Relaxed structures: Cmcm ZrSi(001) on C2/c MgGeO3(110)

5 cells of ZrSi(001) on 3 of MgGeO3(110), with [310] along [1-12]; the film is strained by +4.0% and +2.6% in the plane and −2.1% along its normal. The learned potential PET-MAD placed the film on the substrate, for up to three pairs of terminations. DFT then relaxed up to 6 Å on each side of the interface, with the rest of the substrate held and the rest of the film rigid, and the same atoms of each slab alone.

The interface (36 Ge, 36 Mg, 108 O, 35 Si and 35 Zr atoms), relaxed in r2SCAN+rVV10:
250
Lattice="4.2784 6.4606 0 -11.1576 6.4606 0 0 0 46.08" pbc="T T F"
O -6.721 6.324 6.929
O -1.575 6.324 6.929
O 3.57 6.324 6.929
Mg -1.411 1.532 7.587
O -2.164 3.426 7.56
Mg -7.423 7.993 7.587
Mg -2.278 7.993 7.587
O -8.176 9.886 7.56
O -3.031 9.886 7.56
Ge -6.634 4.982 7.952
Ge -1.489 4.982 7.952
Ge -7.501 11.442 7.952
O -9.143 7.484 8.289
O -3.998 7.484 8.289
O 1.147 7.484 8.289
O -4.909 4.701 8.537
O 0.236 4.701 8.537
O -5.776 11.161 8.537
Mg -3.791 2.863 8.716
Mg 1.354 2.863 8.716
Mg -4.658 9.323 8.716
O -0.392 1.97 9.222
O -6.404 8.431 9.222
O -1.259 8.431 9.222
Ge -9.213 6.108 9.314
Ge -4.068 6.108 9.314
Ge 1.077 6.108 9.314
O -7.523 5.46 9.513
O -2.378 5.46 9.513
O 2.767 5.46 9.513
O -2.849 2.823 10.53
O -8.861 9.283 10.53
O -3.716 9.283 10.53
Ge -1.157 2.24 10.726
Ge -7.169 8.701 10.726
Ge -2.024 8.701 10.726
O -9.927 6.398 10.848
O -4.782 6.398 10.848
O 0.363 6.398 10.848
O -5.435 3.661 11.405
O -0.29 3.661 11.405
O -6.302 10.121 11.405
Mg -6.479 5.563 11.471
Mg -1.334 5.563 11.471
Mg -7.346 12.023 11.471
O -1.259 0.991 11.924
O -7.271 7.452 11.924
O -2.126 7.452 11.924
Ge -3.748 3.405 11.975
Ge 1.397 3.405 11.975
Ge -4.615 9.865 11.975
O -8.14 4.865 12.386
O -2.995 4.865 12.386
O 2.15 4.865 12.386
Mg -9.032 6.662 12.683
Mg -3.887 6.662 12.683
Mg 1.258 6.662 12.683
O 1.306 2.096 13.109
O -4.706 8.557 13.109
O 0.439 8.557 13.109
O -5.641 5.879 13.436
O -0.495 5.879 13.436
O -6.508 12.339 13.436
Mg -0.447 1.313 13.862
Mg -6.46 7.774 13.862
Mg -1.314 7.774 13.862
O -1.339 3.11 14.159
O -7.352 9.57 14.159
O -2.206 9.57 14.159
Ge -5.735 4.582 14.595
Ge -0.589 4.582 14.595
O -8.213 6.976 14.6
O -3.068 6.976 14.6
O 2.077 6.976 14.6
Ge -6.602 11.042 14.595
Mg -3.02 2.398 15.012
Mg -9.032 8.858 15.012
Mg -3.887 8.858 15.012
O -4.033 4.308 15.151
O 1.113 4.308 15.151
O -4.9 10.769 15.151
O 0.444 1.504 15.673
O -5.568 7.965 15.673
O -0.422 7.965 15.673
Ge -8.307 5.743 15.827
Ge -3.162 5.743 15.827
Ge 1.983 5.743 15.827
O -6.605 5.173 16.067
O -1.46 5.172 16.067
O -7.472 11.633 16.067
O -2.007 2.424 16.928
O -8.02 8.884 16.928
O -2.874 8.884 16.928
Ge -0.305 1.853 17.168
Ge -6.318 8.314 17.168
Ge -1.172 8.314 17.168
O -9.057 6.092 17.322
O -3.912 6.092 17.322
O 1.233 6.092 17.322
O -4.58 3.288 17.844
O 0.565 3.288 17.844
O -5.447 9.749 17.844
Mg -5.593 5.199 17.982
Mg -0.448 5.199 17.982
Mg -6.46 11.659 17.982
O -0.4 0.62 18.395
Ge -2.878 3.015 18.4
O -6.412 7.081 18.395
O -1.266 7.081 18.395
Ge -8.89 9.475 18.4
Ge -3.745 9.475 18.4
O -7.274 4.487 18.836
O -2.128 4.487 18.836
O -8.14 10.947 18.836
Mg -8.165 6.283 19.132
Mg -3.02 6.283 19.132
Mg 2.125 6.283 19.132
O -8.985 8.178 19.559
O -3.839 8.178 19.559
O 1.306 8.178 19.559
O -4.774 5.5 19.885
O 0.371 5.5 19.885
O -5.641 11.961 19.885
Mg 0.419 0.935 20.312
Mg -5.593 7.395 20.312
Mg -0.447 7.395 20.312
O -0.473 2.723 20.572
O -6.514 9.194 20.582
O -1.367 9.176 20.569
Ge -4.891 4.175 21.006
Ge 0.279 4.185 21.014
O -2.209 6.6 21.037
Ge -5.741 10.647 21.021
O -7.357 6.6 21.11
O 2.946 6.585 21.09
Mg -2.143 2.013 21.462
O -3.184 3.89 21.538
Mg -8.154 8.495 21.507
Mg -3.025 8.492 21.534
O -4.058 10.398 21.604
O 1.948 3.937 21.654
O -9.831 7.641 22.133
O 0.46 7.62 22.124
O -4.757 7.684 22.139
Ge -2.317 5.319 22.19
Ge -7.446 5.336 22.302
Ge 2.848 5.355 22.31
O -5.758 4.743 22.48
O -0.623 4.761 22.462
O -6.626 11.205 22.5
O -1.105 2.058 23.396
O -1.998 8.615 23.42
O -3.161 5.637 23.637
Ge -0.344 7.973 23.599
O -7.175 8.618 23.556
Ge 0.601 1.443 23.656
Ge -5.464 7.941 23.681
O -8.177 5.576 23.839
O 2.138 5.617 23.857
Mg 0.379 4.819 24.332
Mg -5.653 11.164 24.341
O -3.714 2.896 24.383
Mg -4.812 4.704 24.35
O -4.651 9.349 24.446
O 1.429 2.813 24.524
O -10.653 6.526 24.673
O -5.535 6.532 24.672
O -0.388 6.648 24.699
Ge -1.988 2.719 24.837
Ge -8.027 9.048 25.111
O -1.282 4.222 25.21
Mg -2.157 6.035 25.211
Ge -2.944 8.82 25.186
Mg -7.156 5.862 25.504
Mg 3.094 6.137 25.539
O -6.427 3.965 25.625
O -7.407 10.592 25.72
O -1.7 1.522 26.056
O -7.731 7.676 26.135
O -3.222 5.71 26.756
Si -4.558 5.66 27.909
Si 0.725 4.215 27.988
Si -10.068 6.766 28.011
Si 0.077 8.111 28.02
Zr -2.056 9.964 27.951
Zr -1.174 1.969 28.102
Si -5.076 9.389 28.052
Zr -7.445 10.961 28.109
Zr -1.734 5.907 28.234
Zr -6.958 7.317 28.168
Zr -4.623 11.488 29.838
Zr -3.598 3.743 29.852
Si -0.779 4.019 29.882
Si -6.117 5.374 29.909
Zr 1.201 6.295 29.859
Si 3.965 6.6 29.912
Zr -4.096 7.584 29.903
Si -1.366 8.012 29.888
Zr -9.407 8.841 29.86
Si -6.6 9.243 29.936
Si 0.821 4.259 31.737
Si -4.499 5.559 31.742
Zr -1.682 5.913 31.741
Si -9.833 6.847 31.734
Si 0.287 8.159 31.728
Zr -1.188 2.031 31.751
Zr -7.021 7.211 31.754
Si -5.008 9.453 31.753
Zr -2.219 9.81 31.761
Zr -7.542 11.073 31.756
Si -0.251 0.187 33.581
Zr -3.567 3.718 33.58
Si -0.772 4.063 33.581
Si -6.09 5.355 33.581
Zr 1.232 6.302 33.58
Zr -4.087 7.594 33.58
Si -1.292 7.939 33.581
Zr -9.405 8.886 33.58
Si -6.61 9.231 33.581
Zr -4.607 11.47 33.58
Zr -1.195 2.038 35.397
Si 0.821 4.273 35.408
Si -4.497 5.565 35.408
Zr -1.715 5.914 35.397
Si -9.816 6.858 35.408
Zr -7.034 7.206 35.397
Si 0.301 8.15 35.408
Si -5.018 9.442 35.408
Zr -2.236 9.79 35.397
Zr -7.554 11.082 35.397
Si -0.266 0.188 37.217
Si -0.786 4.064 37.217
Si -6.105 5.357 37.217
Si -1.306 7.941 37.217
Si -6.625 9.233 37.217
Zr -3.586 3.709 37.283
Zr 1.212 6.293 37.283
Zr -4.106 7.585 37.283
Zr -9.425 8.877 37.283
Zr -4.626 11.461 37.283
Zr -1.171 2.039 38.922
Zr -1.691 5.915 38.922
Zr -7.01 7.207 38.922
Zr -2.211 9.791 38.922
Zr -7.53 11.084 38.922
Si 0.605 4.243 39.149
Si -4.714 5.535 39.149
Si -10.033 6.828 39.149
Si 0.084 8.12 39.149
Si -5.234 9.412 39.149

The strained slab of Cmcm ZrSi(001) alone (35 Si and 35 Zr atoms), relaxed in r2SCAN+rVV10:
70
Lattice="4.2784 6.4606 0 -11.1576 6.4606 0 0 0 25.6" pbc="T T F"
Si 0.632 4.229 7.213
Si -4.687 5.521 7.213
Si -10.005 6.813 7.213
Si 0.113 8.105 7.213
Si -5.206 9.397 7.213
Zr -1.154 2.031 7.452
Zr -1.674 5.907 7.452
Zr -6.993 7.199 7.452
Zr -2.194 9.783 7.452
Zr -7.513 11.076 7.452
Si -0.272 0.175 9.143
Zr -3.587 3.696 9.087
Si -0.792 4.051 9.143
Si -6.111 5.343 9.143
Zr 1.212 6.28 9.086
Zr -4.107 7.572 9.087
Si -1.312 7.928 9.143
Zr -9.425 8.865 9.086
Si -6.631 9.22 9.143
Zr -4.627 11.449 9.087
Zr -1.171 2.029 10.972
Si 0.827 4.26 10.962
Si -4.492 5.552 10.962
Zr -1.691 5.905 10.972
Si -9.81 6.844 10.962
Zr -7.01 7.198 10.972
Si 0.307 8.136 10.962
Si -5.012 9.428 10.962
Zr -2.211 9.782 10.972
Zr -7.53 11.074 10.972
Si -0.249 0.173 12.801
Zr -3.564 3.704 12.8
Si -0.769 4.049 12.801
Si -6.088 5.341 12.801
Zr 1.234 6.288 12.8
Zr -4.085 7.58 12.8
Si -1.29 7.926 12.801
Zr -9.403 8.873 12.8
Si -6.608 9.218 12.801
Zr -4.605 11.457 12.8
Zr -1.193 2.024 14.617
Si 0.823 4.26 14.628
Si -4.495 5.552 14.628
Zr -1.713 5.9 14.617
Si -9.814 6.844 14.628
Zr -7.032 7.192 14.617
Si 0.303 8.136 14.628
Si -5.015 9.428 14.628
Zr -2.234 9.777 14.617
Zr -7.552 11.069 14.617
Si -0.264 0.174 16.437
Si -0.784 4.051 16.437
Si -6.103 5.343 16.437
Si -1.304 7.927 16.437
Si -6.623 9.219 16.437
Zr -3.584 3.695 16.503
Zr 1.214 6.279 16.503
Zr -4.104 7.571 16.503
Zr -9.423 8.863 16.503
Zr -4.624 11.448 16.503
Zr -1.169 2.025 18.141
Zr -1.689 5.902 18.141
Zr -7.008 7.194 18.141
Zr -2.209 9.778 18.141
Zr -7.528 11.07 18.141
Si 0.607 4.23 18.368
Si -4.712 5.522 18.368
Si -10.031 6.814 18.368
Si 0.087 8.106 18.368
Si -5.232 9.398 18.368
